Relaxed surfaces of NaAlMg3Te5 (P213)

Miller indices refer to the conventional cell with roughly a = 10.9 Å. A slab's termination, or an adsorbate's site, needn't be the most stable one. Unless it was free, the lattice is the bulk crystal's, which may come from another functional.

A (211) slab (12 Al, 36 Mg, 12 Na and 60 Te atoms), relaxed in r2SCAN+rVV10 with the first 68 atoms held:
120
Lattice="15.2992 0 0 0 18.7376 0 0 0 30.607" pbc="T T F"
Te 7.65 1.966 11.743
Na 2.092 10.076 11.68
Mg 7.019 8.356 11.827
Te 0.737 13.275 11.759
Al 1.143 1.095 12.229
Te 6.372 5.724 12.15
Mg 4.456 17.033 12.316
Te 3.088 2.838 12.514
Mg 13.567 4.541 12.617
Te 9.607 9.084 12.61
Te 12.694 16.325 12.837
Mg 12.078 0.312 13.029
Mg 2.336 5.528 12.965
Te 5.083 10.079 12.961
Mg 10.373 11.774 13.035
Te 10.865 5.037 13.291
Te 1.868 17.529 13.263
Mg 5.557 12.804 13.399
Te 14.308 1.966 13.461
Na 9.382 16.322 13.888
Mg 14.695 8.356 13.965
Te 8.259 13.275 14.091
Al 7.65 1.095 14.208
Te 6.391 17.529 14.318
Te 0 5.724 14.364
Al 10.332 7.341 14.437
Te 12.752 11.97 14.359
Mg 1.489 12.804 14.445
Mg 6.415 5.528 14.873
Te 10.128 0.783 15.022
Na 3.825 1.001 15.096
Te 3.825 6.593 15.096
Al 3.825 9.207 15.096
Te 1.346 10.079 15.074
Te 3.825 14.057 15.096
Mg 12.709 14.602 15.081
Na 7.65 10.076 15.304
Te 6.43 2.838 15.749
Te 12.466 8.212 15.669
Mg 1.101 17.033 15.94
Na 9.742 3.83 16.097
Mg 14.668 2.11 16.243
Te 8.387 7.029 16.176
Te 0 14.458 16.16
Al 8.792 13.587 16.645
Te 14.021 18.216 16.567
Mg 12.105 10.787 16.732
Te 10.737 15.33 16.931
Te 1.957 2.838 17.026
Mg 5.918 17.033 17.033
Te 5.045 10.079 17.254
Te 12.733 3.833 17.378
Mg 4.429 12.804 17.445
Mg 9.986 18.02 17.382
Mg 2.724 5.528 17.451
Te 9.517 11.283 17.68
Te 3.216 17.529 17.708
Mg 13.207 6.558 17.815
Te 6.658 14.458 17.877
Na 1.732 10.076 18.305
Mg 7.046 2.11 18.382
Te 0.609 7.029 18.508
Al 0 13.587 18.624
Te 14.041 11.283 18.735
Te 5.103 5.724 18.775
Te 7.65 18.216 18.78
Al 2.682 1.095 18.853
Mg 9.138 6.558 18.862
Te 14.879 11.616 7.764
Mg 14.789 14.201 8.054
Te 2.048 15.329 8.244
Te 12.827 16.077 8.645
Mg 2.547 17.815 9.206
Te 0.556 0.896 9.633
Mg 13.26 18.578 9.56
Na 1.382 4.002 9.821
Te 5.105 18.214 9.769
Te 13.783 5.145 9.902
Mg 13.867 11.83 10.227
Al 2.728 14.17 10.448
Te 11.469 1.565 10.522
Te 2.496 6.909 10.537
Te 11.223 12.674 10.488
Te 8.903 16.094 10.716
Mg 9.311 18.694 10.654
Al 15.278 7.007 10.791
Al 11.354 15.258 10.761
Mg 5.043 1.782 11.046
Na 11.675 7.309 10.995
Te 5.137 14.414 11.076
Na 15.182 16.154 11.148
Te 14.079 9.186 11.413
Mg 8.662 4.443 11.983
Te 9.031 3.838 19.255
Na 11.352 13.418 19.3
Mg 13.992 18.313 19.313
Te 2.49 13.38 19.448
Te 11.532 7.859 19.536
Al 11.469 2.88 19.573
Mg 5.24 8.346 19.59
Te 11.375 0.281 19.655
Te 13.977 15.38 20.02
Na 15.274 3.637 20.116
Te 4.822 1.745 20.163
Mg 9.774 10.099 20.286
Na 1.812 16.454 20.412
Te 0.838 0.652 20.634
Te 7.763 8.301 20.622
Mg 3.954 4.253 20.723
Al 1.201 7.223 21.133
Te 3.053 9.139 21.187
Mg 12.698 6.326 21.51
Mg 1.866 11.567 21.465
Mg 13.601 10.401 21.632
Te 12.63 3.675 21.722
Mg 13.42 13.496 21.931
Te 11.185 11.818 21.991
Te 1.863 4.99 22.195
Te 14.503 8.013 22.646
Te 15.274 12.11 23.249

A (211) slab (20 Al, 60 Mg, 20 Na and 100 Te atoms), relaxed in r2SCAN+rVV10 with the first 68 atoms held:
200
Lattice="15.2992 0 0 0 18.7376 0 0 0 39.44" pbc="T T F"
Na 9.742 3.83 16.097
Mg 14.668 2.11 16.243
Te 8.387 7.029 16.176
Te 0 14.458 16.16
Al 8.792 13.587 16.645
Te 14.021 18.216 16.567
Mg 12.105 10.787 16.732
Te 10.737 15.33 16.931
Te 1.957 2.838 17.026
Mg 5.918 17.033 17.033
Te 5.045 10.079 17.254
Te 12.733 3.833 17.378
Mg 4.429 12.804 17.445
Mg 9.986 18.02 17.382
Mg 2.724 5.528 17.451
Te 9.517 11.283 17.68
Te 3.216 17.529 17.708
Mg 13.207 6.558 17.815
Te 6.658 14.458 17.877
Na 1.732 10.076 18.305
Mg 7.046 2.11 18.382
Te 0.609 7.029 18.508
Al 0 13.587 18.624
Te 14.041 11.283 18.735
Te 5.103 5.724 18.775
Te 7.65 18.216 18.78
Al 2.682 1.095 18.853
Mg 9.138 6.558 18.862
Mg 14.064 18.02 19.289
Te 2.478 13.275 19.439
Te 11.474 0.347 19.513
Al 11.474 2.961 19.513
Te 8.996 3.833 19.491
Te 11.474 7.811 19.513
Mg 5.06 8.356 19.497
Na 11.474 13.493 19.513
Na 0 3.83 19.721
Te 4.817 1.966 20.086
Te 14.079 15.33 20.166
Mg 8.751 10.787 20.357
Na 2.092 16.322 20.513
Te 0.737 0.783 20.592
Te 7.65 8.212 20.576
Mg 7.019 14.602 20.66
Te 6.372 11.97 20.983
Mg 4.456 4.541 21.149
Al 1.143 7.341 21.062
Te 3.088 9.084 21.347
Mg 13.567 10.787 21.45
Te 9.607 15.33 21.443
Te 12.694 3.833 21.67
Mg 2.336 11.774 21.798
Te 5.083 16.325 21.794
Mg 12.078 6.558 21.862
Mg 10.373 18.02 21.868
Te 1.868 5.037 22.096
Te 10.865 11.283 22.124
Mg 5.557 0.312 22.232
Te 14.308 8.212 22.294
Na 9.382 3.83 22.721
Mg 14.695 14.602 22.798
Te 8.259 0.783 22.924
Al 7.65 7.341 23.041
Te 6.391 5.037 23.151
Te 0 11.97 23.197
Te 12.752 18.216 23.192
Mg 1.489 0.312 23.278
Al 10.332 13.587 23.27
Te 14.82 11.762 7.473
Mg 14.745 14.309 7.951
Te 1.955 15.44 8.454
Te 12.803 16.169 8.665
Te 0.641 1.06 9.548
Na 1.383 4.145 9.536
Mg 13.419 18.651 9.553
Te 13.754 5.189 9.654
Te 5.097 18.207 9.738
Mg 13.843 11.719 9.943
Mg 2.452 17.745 9.868
Te 2.427 7.001 10.253
Te 11.23 12.682 10.36
Al 2.671 14.009 10.452
Te 11.543 1.527 10.57
Mg 9.393 18.649 10.59
Al 11.292 15.255 10.693
Te 8.838 16.077 10.686
Na 11.62 7.227 10.843
Te 5.156 14.155 10.912
Al 15.224 6.896 10.983
Te 13.967 9.205 11.206
Na 15.045 15.749 11.241
Mg 5.024 1.623 11.29
Na 1.965 9.838 11.646
Te 7.726 1.887 11.686
Te 0.784 12.864 11.726
Te 6.276 5.777 12.084
Mg 4.789 16.715 12.095
Al 1.142 1.139 12.155
Mg 13.486 4.344 12.24
Mg 8.56 4.425 12.222
Mg 6.996 8.329 12.466
Te 9.622 9.076 12.539
Te 3.039 2.9 12.607
Mg 2.574 5.761 12.691
Te 4.99 10.124 12.923
Mg 10.487 11.831 12.899
Te 12.551 16.232 12.857
Te 1.954 17.456 12.901
Mg 12.13 0.258 13.055
Te 10.93 5.054 13.308
Te 14.336 1.971 13.441
Mg 5.574 12.866 13.39
Te 15.216 6.119 13.564
Mg 14.378 8.965 13.902
Na 9.319 16.212 13.892
Te 8.292 13.177 14.065
Al 7.692 1.062 14.213
Te 12.812 11.918 14.312
Te 6.318 17.575 14.278
Al 10.31 7.381 14.449
Mg 1.514 12.822 14.495
Te 10.161 0.775 14.973
Mg 6.297 5.587 14.985
Te 3.843 14.126 15.033
Te 3.719 6.629 15.05
Al 3.801 9.253 15.131
Te 1.33 10.113 15.098
Mg 12.713 14.554 15.147
Na 3.877 1.024 15.318
Na 7.669 10.202 15.525
Te 6.496 2.867 15.67
Te 12.435 8.184 15.671
Mg 1.099 17.008 15.98
Te 3.823 1.618 23.844
Te 10.136 7.034 23.79
Mg 6.424 11.788 23.793
Te 1.357 16.325 23.772
Te 3.812 12.837 23.895
Al 3.827 15.438 23.931
Mg 12.659 2.101 23.992
Na 3.917 7.195 24.135
Na 7.664 16.289 24.252
Te 6.427 9.095 24.55
Te 12.481 14.454 24.464
Te 15.288 1.978 24.909
Mg 1.06 4.588 24.85
Te 8.419 13.293 25.016
Na 9.632 10.056 25.146
Mg 14.656 8.398 25.183
Te 13.923 5.741 25.261
Al 8.699 1.115 25.526
Te 10.601 2.944 25.635
Mg 12.264 17.014 25.628
Te 1.99 9.063 25.825
Mg 5.95 4.299 25.928
Te 5.024 16.373 26.029
Mg 4.468 0.394 26.22
Te 12.618 10.023 26.16
Mg 2.68 11.763 26.311
Mg 10.111 5.717 26.362
Te 9.636 17.524 26.368
Te 3.246 5.036 26.471
Mg 13.197 12.694 26.569
Te 6.719 1.792 27.025
Na 1.806 16.031 27.004
Al 15.279 1.081 27.387
Te 7.625 5.787 27.392
Mg 6.888 8.402 27.361
Te 0.531 13.194 27.35
Te 5.179 12.035 27.483
Te 14.279 17.401 27.596
Al 2.67 7.329 27.75
Mg 13.918 5.802 28.017
Mg 8.844 12.899 27.983
Na 11.14 1.122 28.127
Te 2.492 0.994 28.196
Te 8.936 10.118 28.253
Te 11.432 14.039 28.282
Mg 5.228 14.663 28.369
Al 11.425 9.207 28.455
Te 13.884 2.872 28.711
Te 11.38 6.595 28.661
Na 0.01 9.9 29.016
Mg 9.805 16.358 28.979
Te 4.752 8 29.144
Na 1.768 3.955 29.164
Te 0.742 6.859 29.41
Mg 4.04 10.605 29.495
Te 7.653 14.791 29.612
Te 3.011 15.416 29.941
Al 1.179 13.493 29.956
Mg 1.768 17.841 30.089
Mg 12.661 12.657 30.303
Mg 13.625 16.671 30.474
Te 12.65 10.011 30.563
Mg 13.422 1.011 30.664
Te 11.193 18.085 30.705
Te 1.952 11.289 31.005
Te 14.494 14.275 31.486
Te 0.005 18.425 32.005
